Relaxed structures: P63/mmc Ta4AlC3(0001) on R-3c AlF3(0001)

9 cells of Ta4AlC3(0001) on 4 of AlF3(0001), with [2-1-10] along [1-210]; the film is strained by +2.5% and +2.5% in the plane and −2.1% along its normal. The learned potential PET-MAD placed the film on the substrate, for up to three pairs of terminations. DFT then relaxed up to 6 Å on each side of the interface, with the rest of the substrate held and the rest of the film rigid, and the same atoms of each slab alone.

The interface (45 Al, 27 C, 108 F and 36 Ta atoms), relaxed in r2SCAN+rVV10:
216
Lattice="-9.5902 0 0 4.7951 -8.3054 0 0 0 44.8" pbc="T T F"
F -2.363 -6.904 7.106
F -4.76 -2.751 7.106
F 2.723 -6.011 7.315
F 0.325 -1.858 7.315
F 1.335 -8.228 7.704
F -1.063 -4.075 7.704
Al 2.224 -7.052 8.491
Al -0.174 -2.899 8.491
Al -2.379 -6.89 8.716
Al -4.777 -2.737 8.716
F -3.902 -6.656 9.519
F -4.333 -4.217 9.508
F -6.3 -2.504 9.519
F -6.731 -0.065 9.508
F 2.954 -8.279 9.632
F 0.884 -6.622 9.602
F 0.557 -4.127 9.632
F -1.514 -2.469 9.602
F 3.282 -5.855 9.691
F -1.46 -5.789 9.665
F 0.885 -1.702 9.691
F -3.857 -1.637 9.665
Al -4.873 -5.567 10.645
Al -7.271 -1.414 10.645
Al 0.04 -5.494 10.67
Al -2.357 -1.341 10.67
F -5.273 -6.929 11.724
F -0.502 -6.91 11.686
F -3.378 -5.261 11.656
F 1.463 -5.271 11.723
F -5.736 -4.387 11.691
F -0.949 -4.408 11.709
F -7.67 -2.777 11.724
F -2.899 -2.757 11.686
F -5.776 -1.108 11.656
F -0.934 -1.119 11.723
F -3.347 -0.256 11.709
F -8.133 -0.234 11.691
Al -0.01 -8.302 12.734
Al -2.408 -4.149 12.734
Al -7.184 -4.154 12.757
Al -9.582 -0.001 12.757
F -1.441 -8.033 13.788
F 3.354 -8.033 13.788
F -3.839 -7.194 13.788
F 0.956 -7.194 13.788
F -1.913 -5.537 13.788
F 2.882 -5.537 13.788
F -3.839 -3.88 13.788
F 0.956 -3.88 13.788
F -6.236 -3.041 13.788
F -1.441 -3.041 13.788
F -4.311 -1.384 13.788
F 0.484 -1.384 13.788
Al -2.398 -6.921 14.828
Al 2.398 -6.921 14.828
Al -4.795 -2.768 14.828
Al 0 -2.768 14.828
F -0.957 -6.649 15.868
F 3.839 -6.649 15.868
F -3.354 -5.809 15.868
F 1.441 -5.809 15.868
F -5.28 -4.153 15.868
F -0.485 -4.153 15.868
F -3.354 -2.496 15.868
F 1.441 -2.496 15.868
F -5.752 -1.657 15.868
F -0.957 -1.657 15.868
F -7.677 0 15.868
F -2.882 0 15.868
Al -4.795 -5.537 16.908
Al 0 -5.537 16.908
Al -7.193 -1.384 16.908
Al -2.398 -1.384 16.908
F -4.311 -6.921 17.948
F 0.484 -6.921 17.948
F -6.236 -5.264 17.948
F -1.441 -5.264 17.948
F -3.839 -4.425 17.948
F 0.957 -4.425 17.948
F -6.708 -2.768 17.948
F -1.913 -2.768 17.948
F -8.634 -1.112 17.948
F -3.839 -1.112 17.948
F -6.236 -0.273 17.948
F -1.441 -0.273 17.948
Al -2.398 -4.153 18.988
Al 2.398 -4.153 18.988
Al -4.795 0 18.988
Al 0 0 18.988
F -3.354 -8.033 20.028
F 1.441 -8.033 20.028
F -0.957 -7.194 20.028
F 3.839 -7.194 20.028
F -2.882 -5.537 20.028
F 1.913 -5.537 20.028
F -5.752 -3.88 20.028
F -0.957 -3.88 20.028
F -3.354 -3.041 20.028
F 1.441 -3.041 20.028
F -5.28 -1.384 20.028
F -0.485 -1.384 20.028
Al -2.414 -6.925 21.094
Al 2.414 -6.919 21.055
Al -4.813 -2.755 21.078
Al 0.01 -2.781 21.061
F 0.551 -4.196 22.041
F -3.807 -1.622 22.037
F 2.98 -8.303 22.063
F 0.965 -6.704 22.069
F -3.851 -6.581 22.142
F -1.411 -5.822 22.096
F 3.333 -5.807 22.146
F -4.376 -4.118 22.147
F -6.275 -2.493 22.14
F -1.417 -2.502 22.125
F 0.919 -1.707 22.194
F -6.805 -0.012 22.164
Al 0.074 -5.561 23.098
Al -2.359 -1.333 23.091
Al -4.853 -5.492 23.221
Al -7.249 -1.434 23.242
F -0.9 -4.347 24.034
F -3.369 -0.239 24.022
F 1.533 -5.333 24.131
F -2.991 -2.707 24.079
F -5.765 -1.114 24.147
F -0.436 -6.89 24.155
F -3.371 -5.141 24.181
F -5.238 -6.895 24.278
F -1.014 -1.046 24.299
F -8.176 -0.33 24.334
F -5.788 -4.458 24.366
F -7.701 -2.795 24.433
Al -2.281 -4.001 25
Al -4.734 -0.04 25.121
Al -4.801 -8.245 25.419
Al 2.241 -4.301 25.476
F 1.244 -7.476 26.136
F 0.426 -4.574 26.104
F -1.648 -2.774 26.095
F -4.398 -1.523 26.112
F -1.275 -7.841 26.153
F -2.242 -5.179 26.252
Ta -4.624 -7.738 28.141
Ta 1.852 -7.613 28.13
Ta -6.16 -4.841 28.134
Ta -4.604 -2.166 28.114
Ta -1.364 -2.118 28.137
Ta -1.452 -7.707 28.187
Ta -3.041 -4.939 28.198
Ta 0.283 -4.858 28.164
Ta -7.778 -2.114 28.168
C -1.361 -5.83 29.236
C -4.575 -0.278 29.209
C -4.584 -5.85 29.294
C 1.821 -5.812 29.289
C -2.992 -3.057 29.251
C 0.207 -3.053 29.285
C -6.189 -3.037 29.311
C -7.792 -0.295 29.321
C -1.414 -0.302 29.307
Ta -2.999 -1.214 30.536
Ta -2.983 -6.752 30.571
Ta 0.207 -6.759 30.558
Ta 3.418 -6.741 30.551
Ta -4.588 -3.983 30.574
Ta -1.399 -3.985 30.554
Ta 1.802 -3.98 30.564
Ta -6.162 -1.215 30.558
Ta 0.219 -1.224 30.575
C -4.595 -7.675 31.883
C -1.391 -7.669 31.895
C 1.802 -7.67 31.881
C -6.19 -4.899 31.884
C -2.991 -4.898 31.888
C 0.203 -4.901 31.883
C -7.783 -2.133 31.889
C -4.59 -2.133 31.894
C -1.401 -2.133 31.878
Ta -4.593 -5.824 33.176
Ta -1.396 -5.824 33.176
Ta 1.801 -5.824 33.176
Ta -6.191 -3.055 33.176
Ta -2.994 -3.055 33.176
Ta 0.202 -3.055 33.176
Ta -7.79 -0.287 33.176
Ta -4.593 -0.287 33.176
Ta -1.396 -0.287 33.176
C -2.995 -6.745 34.445
C 0.202 -6.745 34.445
C 3.398 -6.745 34.445
C -4.594 -3.977 34.445
C -1.397 -3.977 34.445
C 1.8 -3.977 34.445
C -6.192 -1.208 34.445
C -2.995 -1.208 34.445
C 0.202 -1.208 34.445
Ta -4.593 -7.666 35.599
Ta -1.396 -7.666 35.599
Ta 1.8 -7.666 35.599
Ta -6.192 -4.898 35.599
Ta -2.995 -4.898 35.599
Ta 0.202 -4.898 35.599
Ta -7.79 -2.129 35.599
Ta -4.593 -2.129 35.599
Ta -1.396 -2.129 35.599
Al -4.591 -5.819 37.752
Al -1.395 -5.819 37.752
Al 1.802 -5.819 37.752
Al -6.19 -3.051 37.752
Al -2.993 -3.051 37.752
Al 0.204 -3.051 37.752
Al -7.788 -0.282 37.752
Al -4.591 -0.282 37.752
Al -1.395 -0.282 37.752

The strained slab of P63/mmc Ta4AlC3(0001) alone (9 Al, 27 C and 36 Ta atoms), relaxed in r2SCAN+rVV10:
72
Lattice="-9.5902 0 0 4.7951 -8.3054 0 0 0 23.04" pbc="T T F"
Ta -4.628 -7.659 6.71
Ta -1.431 -7.659 6.71
Ta 1.766 -7.659 6.71
Ta -6.226 -4.89 6.71
Ta -3.029 -4.89 6.71
Ta 0.168 -4.89 6.71
Ta -7.824 -2.122 6.71
Ta -4.628 -2.122 6.71
Ta -1.431 -2.122 6.71
C -4.636 -5.808 7.834
C -1.44 -5.808 7.834
C 1.757 -5.808 7.834
C -6.235 -3.039 7.834
C -3.038 -3.039 7.834
C 0.159 -3.039 7.834
C -7.833 -0.271 7.834
C -4.636 -0.271 7.834
C -1.44 -0.271 7.834
Ta -3.043 -6.728 9.114
Ta 0.153 -6.728 9.114
Ta 3.35 -6.728 9.114
Ta -4.642 -3.959 9.114
Ta -1.445 -3.959 9.114
Ta 1.752 -3.959 9.114
Ta -6.24 -1.191 9.114
Ta -3.043 -1.191 9.114
Ta 0.153 -1.191 9.114
C -4.643 -7.65 10.44
C -1.446 -7.65 10.44
C 1.751 -7.65 10.44
C -6.241 -4.882 10.44
C -3.045 -4.882 10.44
C 0.152 -4.882 10.44
C -7.84 -2.113 10.44
C -4.643 -2.113 10.44
C -1.446 -2.113 10.44
Ta -4.647 -5.803 11.731
Ta -1.45 -5.803 11.731
Ta 1.747 -5.803 11.731
Ta -6.245 -3.034 11.731
Ta -3.049 -3.034 11.731
Ta 0.148 -3.034 11.731
Ta -7.844 -0.266 11.731
Ta -4.647 -0.266 11.731
Ta -1.45 -0.266 11.731
C -3.049 -6.724 13
C 0.148 -6.724 13
C 3.344 -6.724 13
C -4.648 -3.956 13
C -1.451 -3.956 13
C 1.746 -3.956 13
C -6.246 -1.187 13
C -3.049 -1.187 13
C 0.147 -1.187 13
Ta -4.647 -7.645 14.154
Ta -1.45 -7.645 14.154
Ta 1.746 -7.645 14.154
Ta -6.246 -4.877 14.154
Ta -3.049 -4.877 14.154
Ta 0.148 -4.877 14.154
Ta -7.844 -2.108 14.154
Ta -4.647 -2.108 14.154
Ta -1.45 -2.108 14.154
Al -4.646 -5.798 16.308
Al -1.449 -5.798 16.308
Al 1.748 -5.798 16.308
Al -6.244 -3.03 16.308
Al -3.047 -3.03 16.308
Al 0.15 -3.03 16.308
Al -7.842 -0.261 16.308
Al -4.646 -0.261 16.308
Al -1.449 -0.261 16.308

The interface (45 Al, 27 C, 108 F and 36 Ta atoms), relaxed in r2SCAN+rVV10:
216
Lattice="-9.5902 0 0 4.7951 -8.3054 0 0 0 44.8" pbc="T T F"
F -2.363 -6.904 7.268
F -4.76 -2.751 7.268
F 2.723 -6.011 7.477
F 0.325 -1.858 7.477
F 1.335 -8.228 7.866
F -1.063 -4.075 7.866
Al 2.224 -7.052 8.653
Al -0.174 -2.899 8.653
Al -2.379 -6.89 8.878
Al -4.777 -2.737 8.878
F -3.902 -6.656 9.681
F -4.333 -4.217 9.669
F -6.3 -2.504 9.681
F -6.731 -0.065 9.669
F 2.954 -8.279 9.794
F 0.884 -6.622 9.764
F -1.46 -5.789 9.827
F 0.557 -4.127 9.794
F -1.514 -2.469 9.764
F -3.857 -1.637 9.827
F 3.282 -5.855 9.853
F 0.885 -1.702 9.853
Al -4.873 -5.567 10.807
Al 0.04 -5.494 10.832
Al -7.271 -1.414 10.807
Al -2.357 -1.341 10.832
F -0.502 -6.91 11.848
F -3.378 -5.261 11.818
F -2.899 -2.757 11.848
F -5.776 -1.108 11.818
F -5.273 -6.929 11.886
F 1.463 -5.271 11.885
F -5.736 -4.387 11.853
F -0.949 -4.408 11.871
F -7.67 -2.777 11.886
F -0.934 -1.119 11.885
F -3.347 -0.256 11.871
F -8.133 -0.234 11.853
Al -0.01 -8.302 12.896
Al -7.184 -4.154 12.919
Al -2.408 -4.149 12.896
Al -9.582 -0.001 12.919
F -1.441 -8.033 13.95
F 3.354 -8.033 13.95
F -3.839 -7.194 13.95
F 0.956 -7.194 13.95
F -1.913 -5.537 13.95
F 2.882 -5.537 13.95
F -3.839 -3.88 13.95
F 0.956 -3.88 13.95
F -6.236 -3.041 13.95
F -1.441 -3.041 13.95
F -4.311 -1.384 13.95
F 0.484 -1.384 13.95
Al -2.398 -6.921 14.99
Al 2.398 -6.921 14.99
Al -4.795 -2.768 14.99
Al 0 -2.768 14.99
F -0.957 -6.649 16.03
F 3.839 -6.649 16.03
F -3.354 -5.809 16.03
F 1.441 -5.809 16.03
F -5.28 -4.153 16.03
F -0.485 -4.153 16.03
F -3.354 -2.496 16.03
F 1.441 -2.496 16.03
F -5.752 -1.657 16.03
F -0.957 -1.657 16.03
F -7.677 0 16.03
F -2.882 0 16.03
Al -4.795 -5.537 17.07
Al 0 -5.537 17.07
Al -7.193 -1.384 17.07
Al -2.398 -1.384 17.07
F -4.311 -6.921 18.11
F 0.484 -6.921 18.11
F -6.236 -5.264 18.11
F -1.441 -5.264 18.11
F -3.839 -4.425 18.11
F 0.957 -4.425 18.11
F -6.708 -2.768 18.11
F -1.913 -2.768 18.11
F -8.634 -1.112 18.11
F -3.839 -1.112 18.11
F -6.236 -0.273 18.11
F -1.441 -0.273 18.11
Al -2.398 -4.153 19.15
Al 2.398 -4.153 19.15
Al -4.795 0 19.15
Al 0 0 19.15
F -3.354 -8.033 20.19
F 1.441 -8.033 20.19
F -0.957 -7.194 20.19
F 3.839 -7.194 20.19
F -2.882 -5.537 20.19
F 1.913 -5.537 20.19
F -5.752 -3.88 20.19
F -0.957 -3.88 20.19
F -3.354 -3.041 20.19
F 1.441 -3.041 20.19
F -5.28 -1.384 20.19
F -0.485 -1.384 20.19
Al -2.4 -6.932 21.245
Al 2.407 -6.916 21.21
Al -4.803 -2.756 21.233
Al 0.004 -2.774 21.241
F 2.929 -8.278 22.245
F 0.96 -6.708 22.248
F 0.507 -4.191 22.245
F -4.322 -4.146 22.247
F -3.828 -1.613 22.213
F -3.876 -6.663 22.253
F -1.407 -5.841 22.285
F 3.337 -5.791 22.271
F -6.211 -2.481 22.347
F -1.443 -2.493 22.282
F 0.962 -1.714 22.341
F -6.753 -0.01 22.317
Al 0.082 -5.586 23.296
Al -4.809 -5.527 23.296
Al -2.411 -1.309 23.276
Al -7.201 -1.398 23.411
F -3.243 -5.247 24.169
F 1.578 -5.319 24.285
F -0.855 -4.401 24.306
F -2.99 -2.731 24.255
F -0.941 -1.07 24.284
F -3.421 -0.283 24.31
F -5.309 -6.869 24.415
F -0.425 -6.856 24.443
F -5.663 -4.397 24.399
F -8.209 -0.319 24.446
F -7.652 -2.799 24.528
F -5.806 -1.038 24.461
Al -2.33 -4.053 25.117
Al 4.736 -8.256 25.489
Al 2.414 -4.262 25.504
Al 0.001 -8.258 25.552
F 1.487 -7.353 26.342
F -1.549 -3.043 26.322
F -4.285 -1.626 26.344
F -3.139 -4.856 26.435
F 0.647 -4.556 26.387
F -1.437 -0.721 26.571
Al -4.292 -7.566 27.929
Al -1.258 -7.599 27.907
Al -6.191 -4.576 27.936
Al -1.368 -1.928 27.965
Al 1.858 -7.405 28.084
Al 0.322 -4.71 28.131
Al -7.702 -1.983 28.07
Al -4.572 -1.928 28.089
Al -2.922 -4.828 28.202
Ta 3.501 -6.576 30.114
Ta -4.533 -3.821 30.144
Ta -2.921 -1.035 30.134
Ta -2.898 -6.626 30.159
Ta 0.276 -6.585 30.175
Ta -1.319 -3.818 30.153
Ta 1.883 -3.812 30.214
Ta 0.281 -1.053 30.17
Ta -6.119 -1.044 30.194
C -4.502 -5.668 31.34
C 1.892 -5.678 31.345
C -2.919 -2.891 31.339
C -1.319 -0.116 31.331
C -1.317 -5.661 31.357
C -6.104 -2.893 31.372
C 0.276 -2.892 31.362
C -7.715 -0.138 31.375
C -4.503 -0.126 31.357
Ta -4.52 -7.507 32.601
Ta -1.317 -7.505 32.617
Ta 1.884 -7.505 32.596
Ta -6.111 -4.749 32.612
Ta -2.919 -4.743 32.601
Ta 0.275 -4.738 32.619
Ta -7.719 -1.971 32.628
Ta -4.509 -1.973 32.61
Ta -1.32 -1.967 32.605
C -2.913 -6.587 33.918
C 0.284 -6.587 33.918
C 3.481 -6.587 33.918
C -4.511 -3.819 33.918
C -1.315 -3.819 33.918
C 1.882 -3.819 33.918
C -6.11 -1.05 33.918
C -2.913 -1.05 33.918
C 0.284 -1.05 33.918
Ta -4.51 -5.662 35.214
Ta -1.313 -5.662 35.214
Ta 1.883 -5.662 35.214
Ta -6.108 -2.894 35.214
Ta -2.912 -2.894 35.214
Ta 0.285 -2.894 35.214
Ta -7.707 -0.125 35.214
Ta -4.51 -0.125 35.214
Ta -1.313 -0.125 35.214
C -4.514 -7.508 36.476
C -1.317 -7.508 36.476
C 1.88 -7.508 36.476
C -6.112 -4.74 36.476
C -2.916 -4.74 36.476
C 0.281 -4.74 36.476
C -7.711 -1.971 36.476
C -4.514 -1.971 36.476
C -1.317 -1.971 36.476
Ta -2.919 -6.584 37.631
Ta 0.277 -6.584 37.631
Ta 3.474 -6.584 37.631
Ta -4.518 -3.815 37.631
Ta -1.321 -3.815 37.631
Ta 1.876 -3.815 37.631
Ta -6.116 -1.047 37.631
Ta -2.92 -1.047 37.631
Ta 0.277 -1.047 37.631

The strained slab of P63/mmc Ta4AlC3(0001) alone (9 Al, 27 C and 36 Ta atoms), relaxed in r2SCAN+rVV10:
72
Lattice="-9.5902 0 0 4.7951 -8.3054 0 0 0 23.04" pbc="T T F"
Al -4.515 -7.429 6.658
Al -1.317 -7.431 6.659
Al 1.876 -7.429 6.659
Al -6.116 -4.663 6.658
Al -2.919 -4.661 6.658
Al 0.283 -4.666 6.659
Al -7.71 -1.896 6.659
Al -4.515 -1.894 6.659
Al -1.322 -1.895 6.658
Ta -2.91 -6.513 8.848
Ta 0.287 -6.513 8.85
Ta 3.484 -6.513 8.848
Ta -4.508 -3.745 8.848
Ta -1.311 -3.745 8.848
Ta 1.885 -3.745 8.849
Ta -6.106 -0.976 8.849
Ta -2.91 -0.976 8.848
Ta 0.287 -0.976 8.847
C -4.507 -5.591 10.032
C -1.31 -5.591 10.032
C 1.887 -5.591 10.032
C -6.105 -2.822 10.032
C -2.908 -2.822 10.031
C 0.288 -2.822 10.031
C -7.704 -0.054 10.031
C -4.507 -0.054 10.032
C -1.31 -0.054 10.031
Ta -4.518 -7.431 11.29
Ta -1.321 -7.431 11.291
Ta 1.876 -7.431 11.291
Ta -6.116 -4.662 11.291
Ta -2.92 -4.662 11.291
Ta 0.277 -4.662 11.291
Ta -7.715 -1.894 11.291
Ta -4.518 -1.894 11.291
Ta -1.321 -1.894 11.29
C -2.911 -6.512 12.595
C 0.286 -6.512 12.595
C 3.482 -6.512 12.595
C -4.509 -3.744 12.595
C -1.313 -3.744 12.595
C 1.884 -3.744 12.595
C -6.108 -0.975 12.595
C -2.911 -0.975 12.595
C 0.286 -0.975 12.595
Ta -4.508 -5.588 13.891
Ta -1.311 -5.588 13.891
Ta 1.885 -5.588 13.891
Ta -6.106 -2.819 13.891
Ta -2.91 -2.819 13.891
Ta 0.287 -2.819 13.891
Ta -7.705 -0.051 13.891
Ta -4.508 -0.051 13.891
Ta -1.311 -0.051 13.891
C -4.512 -7.434 15.154
C -1.315 -7.434 15.154
C 1.881 -7.434 15.154
C -6.11 -4.665 15.154
C -2.914 -4.665 15.154
C 0.283 -4.665 15.154
C -7.709 -1.897 15.154
C -4.512 -1.897 15.154
C -1.315 -1.897 15.154
Ta -2.918 -6.509 16.308
Ta 0.279 -6.509 16.308
Ta 3.476 -6.509 16.308
Ta -4.516 -3.741 16.308
Ta -1.319 -3.741 16.308
Ta 1.877 -3.741 16.308
Ta -6.114 -0.972 16.308
Ta -2.918 -0.972 16.308
Ta 0.279 -0.972 16.308

The interface (45 Al, 27 C, 108 F and 36 Ta atoms), relaxed in r2SCAN+rVV10:
216
Lattice="-9.5902 0 0 4.7951 -8.3054 0 0 0 44.8" pbc="T T F"
F 2.425 -6.735 6.633
F 0.027 -2.582 6.633
Al 2.452 -6.866 8.258
Al 0.054 -2.714 8.258
F -4.001 -6.348 8.91
F -6.399 -2.195 8.91
F 3.098 -8.258 9.018
F 0.938 -6.662 9.026
F -1.356 -5.573 8.98
F 0.7 -4.105 9.018
F -1.46 -2.51 9.026
F -3.754 -1.42 8.98
F -6.295 -5.58 9.059
F -8.692 -1.428 9.059
Al -0.079 -5.516 10.056
Al -2.476 -1.363 10.056
Al -4.809 -5.612 10.16
Al -7.207 -1.459 10.16
F -0.512 -6.894 11.13
F 1.435 -5.284 11.105
F -3.366 -5.192 11.093
F -5.726 -4.38 11.09
F -2.909 -2.741 11.13
F -0.963 -1.131 11.105
F -5.763 -1.04 11.093
F -8.123 -0.228 11.09
F -5.352 -6.941 11.167
F -0.906 -4.34 11.171
F -7.749 -2.789 11.167
F -3.304 -0.188 11.171
Al 0.009 -8.269 12.162
Al 2.387 -4.186 12.171
Al -2.388 -4.117 12.162
Al -0.01 -0.033 12.171
F 3.354 -8.067 13.234
F -1.442 -8.03 13.215
F -3.843 -7.209 13.199
F 0.946 -7.163 13.231
F 2.913 -5.56 13.189
F -1.931 -5.532 13.196
F -3.839 -3.878 13.215
F 0.956 -3.914 13.234
F -6.241 -3.057 13.199
F -1.452 -3.01 13.231
F -4.329 -1.379 13.196
F 0.515 -1.407 13.189
Al -2.398 -6.921 14.258
Al 2.398 -6.921 14.258
Al -4.795 -2.768 14.258
Al 0 -2.768 14.258
F -0.957 -6.649 15.298
F 3.839 -6.649 15.298
F -3.354 -5.809 15.298
F 1.441 -5.809 15.298
F -5.28 -4.153 15.298
F -0.485 -4.153 15.298
F -3.354 -2.496 15.298
F 1.441 -2.496 15.298
F -5.752 -1.657 15.298
F -0.957 -1.657 15.298
F -7.677 0 15.298
F -2.882 0 15.298
Al -4.795 -5.537 16.338
Al 0 -5.537 16.338
Al -7.193 -1.384 16.338
Al -2.398 -1.384 16.338
F -4.311 -6.921 17.378
F 0.484 -6.921 17.378
F -6.236 -5.264 17.378
F -1.441 -5.264 17.378
F -3.839 -4.425 17.378
F 0.957 -4.425 17.378
F -6.708 -2.768 17.378
F -1.913 -2.768 17.378
F -8.634 -1.112 17.378
F -3.839 -1.112 17.378
F -6.236 -0.273 17.378
F -1.441 -0.273 17.378
Al -2.398 -4.153 18.418
Al 2.398 -4.153 18.418
Al -4.795 0 18.418
Al 0 0 18.418
F -3.354 -8.033 19.458
F 1.441 -8.033 19.458
F -0.957 -7.194 19.458
F 3.839 -7.194 19.458
F -2.882 -5.537 19.458
F 1.913 -5.537 19.458
F -5.752 -3.88 19.458
F -0.957 -3.88 19.458
F -3.354 -3.041 19.458
F 1.441 -3.041 19.458
F -5.28 -1.384 19.458
F -0.485 -1.384 19.458
Al -2.398 -6.921 20.498
Al 2.398 -6.921 20.498
Al -4.795 -2.768 20.498
Al 0 -2.768 20.498
F -1.885 -8.283 21.546
F 0.934 -6.676 21.524
F -1.434 -5.774 21.523
F -4.283 -4.173 21.524
F 0.489 -4.148 21.53
F -3.803 -1.702 21.515
F -8.66 -1.595 21.491
F -3.825 -6.642 21.563
F -6.22 -5.831 21.555
F -1.429 -2.531 21.578
F -6.213 -2.435 21.55
F -1.959 -0.004 21.574
Al -4.775 -5.525 22.604
Al 0.036 -5.542 22.56
Al -2.401 -1.434 22.606
Al -7.257 -1.33 22.57
F 1.52 -5.258 23.521
F -7.725 -2.767 23.471
F -0.639 -6.918 23.582
F -5.663 -4.322 23.59
F -1.015 -1.034 23.632
F -3.559 -0.572 23.645
F -8.201 -0.162 23.585
F -5.278 -6.832 23.718
F -3.352 -5.286 23.738
F -0.918 -4.522 23.692
F -2.907 -2.887 23.661
F -5.91 -1.108 23.754
Al -0.127 -8.247 24.603
Al -7.109 -4.032 24.597
Al -2.315 -4.202 24.698
Al -4.794 -8.223 24.768
F 1.154 -7.224 25.166
F 0.893 -3.888 25.384
F 0.586 -1.454 25.462
F 2.977 -5.451 25.633
F -1.424 -2.953 25.604
F 3.274 -8.076 25.716
F -6.433 -2.921 25.717
F -3.965 -7.446 26.101
F -2.562 -5.058 26.169
F -5.594 -0.067 26.177
Al 2.177 -6.759 26.501
Al 0.151 -2.781 26.488
F 0.563 -5.712 26.731
F -2.694 -1.682 27.497
Ta -4.162 -8.087 28.66
Ta -0.993 -8.15 28.681
Ta -2.596 -5.329 28.679
Ta 0.628 -5.337 28.713
Ta -7.344 -2.605 28.722
Ta 2.237 -8.104 28.844
Ta -5.794 -5.343 28.754
Ta -4.207 -2.595 28.778
Ta -0.971 -2.586 28.855
C -4.164 -6.268 29.832
C -0.991 -6.277 29.803
C -7.379 -0.726 29.826
C 2.209 -6.238 29.927
C -5.793 -3.52 29.911
C -2.626 -3.537 29.868
C 0.659 -3.505 29.913
C -4.218 -0.732 29.857
C -0.91 -0.709 29.87
Ta -2.579 -7.184 31.102
Ta 0.591 -7.193 31.134
Ta 3.844 -7.199 31.139
Ta -4.186 -4.437 31.135
Ta -0.996 -4.434 31.138
Ta -5.784 -1.65 31.131
Ta 0.642 -1.624 31.136
Ta 2.219 -4.418 31.154
Ta -2.589 -1.662 31.172
C -4.169 -8.109 32.468
C -0.992 -8.114 32.462
C 2.211 -8.111 32.462
C -5.777 -5.353 32.479
C -2.582 -5.351 32.464
C 0.607 -5.346 32.467
C -7.377 -2.574 32.476
C -4.185 -2.578 32.466
C -0.98 -2.577 32.461
Ta -4.18 -6.27 33.763
Ta -0.983 -6.27 33.763
Ta 2.213 -6.27 33.763
Ta -5.778 -3.502 33.763
Ta -2.582 -3.502 33.763
Ta 0.615 -3.502 33.763
Ta -7.377 -0.733 33.763
Ta -4.18 -0.733 33.763
Ta -0.983 -0.733 33.763
C -2.582 -7.192 35.032
C 0.614 -7.192 35.032
C 3.811 -7.192 35.032
C -4.181 -4.423 35.032
C -0.984 -4.423 35.032
C 2.213 -4.423 35.032
C -5.779 -1.655 35.032
C -2.582 -1.655 35.032
C 0.614 -1.655 35.032
Ta -4.18 -8.113 36.186
Ta -0.984 -8.113 36.186
Ta 2.213 -8.113 36.186
Ta -5.779 -5.344 36.186
Ta -2.582 -5.344 36.186
Ta 0.615 -5.344 36.186
Ta -7.377 -2.576 36.186
Ta -4.18 -2.576 36.186
Ta -0.984 -2.576 36.186
Al -4.179 -6.266 38.339
Al -0.982 -6.266 38.339
Al 2.215 -6.266 38.339
Al -5.777 -3.497 38.339
Al -2.58 -3.497 38.339
Al 0.616 -3.497 38.339
Al -7.375 -0.729 38.339
Al -4.179 -0.729 38.339
Al -0.982 -0.729 38.339
